Relaxed structures: Fm-3m Yb(111) on P63/mmc Os(0001)

4 cells of Yb(111) on 7 of Os(0001), with [1-10] along [5-4-10]; the film is strained by −4.6% and −4.6% in the plane and +0.9% along its normal. The learned potential PET-MAD placed the film on the substrate, for up to three pairs of terminations. DFT then relaxed up to 6 Å on each side of the interface, with the rest of the substrate held and the rest of the film rigid, and the same atoms of each slab alone.

The interface (Os42Yb16), relaxed in r2SCAN+rVV10:
58
Lattice="-1.3642 7.0887 0 -5.4569 -4.7258 0 0 0 36" pbc="T T F"
Os -5.454 -3.148 6.506
Os -4.089 -0.785 6.506
Os -1.361 -0.785 6.506
Os -5.454 1.578 6.506
Os -2.725 1.578 6.506
Os -4.089 3.941 6.506
Os -1.361 3.941 6.506
Os -5.454 -1.574 8.594
Os -2.725 -1.574 8.594
Os -4.09 0.789 8.594
Os -1.361 0.789 8.594
Os -5.454 3.152 8.594
Os -2.726 3.152 8.594
Os -1.361 5.515 8.594
Os -5.456 -3.15 10.774
Os -4.092 -0.787 10.774
Os -1.364 -0.787 10.774
Os -5.456 1.576 10.774
Os -2.728 1.576 10.774
Os -4.092 3.938 10.774
Os -1.364 3.938 10.774
Os -5.454 -1.575 12.967
Os -2.73 -1.577 12.969
Os -4.092 0.792 12.966
Os -1.365 0.793 12.965
Os -5.457 3.16 12.973
Os -2.738 3.152 12.968
Os -1.369 5.52 12.967
Os -5.465 -3.151 15.109
Os -4.08 -0.792 15.099
Os -1.375 -0.772 15.096
Os -5.451 1.588 15.091
Os -2.727 1.571 15.104
Os -4.097 3.94 15.134
Os -1.375 3.93 15.078
Os -1.38 5.468 17.143
Os -2.713 -1.565 17.245
Os -5.429 -1.517 17.181
Os -4.145 0.823 17.202
Os -5.506 3.131 17.238
Os -2.668 3.121 17.22
Os -1.359 0.771 17.259
Yb -3.222 0.102 19.747
Yb -3.96 3.694 19.691
Yb -0.553 2.397 19.754
Yb -1.185 6.067 19.78
Yb -4.627 -3.825 22.874
Yb -1.892 -1.463 22.873
Yb -5.312 -0.286 22.885
Yb -2.587 2.079 22.871
Yb -3.95 -1.872 25.913
Yb -1.221 0.491 25.913
Yb -4.632 1.673 25.913
Yb -1.903 4.036 25.913
Yb -3.267 0.099 29.102
Yb -0.539 2.462 29.102
Yb -3.949 3.643 29.102
Yb -1.221 6.006 29.102

The strained slab of Fm-3m Yb(111) alone (Yb16), relaxed in r2SCAN+rVV10:
16
Lattice="-1.3642 7.0887 0 -5.4569 -4.7258 0 0 0 23.04" pbc="T T F"
Yb -3.287 0.092 7.121
Yb -0.558 2.455 7.121
Yb -3.969 3.637 7.121
Yb -1.24 6 7.121
Yb -4.649 -3.843 10.096
Yb -1.921 -1.48 10.096
Yb -5.331 -0.298 10.096
Yb -2.603 2.065 10.096
Yb -3.965 -1.873 13.132
Yb -1.236 0.49 13.132
Yb -4.647 1.671 13.132
Yb -1.918 4.034 13.132
Yb -3.282 0.097 16.321
Yb -0.554 2.46 16.321
Yb -3.964 3.641 16.321
Yb -1.236 6.004 16.321
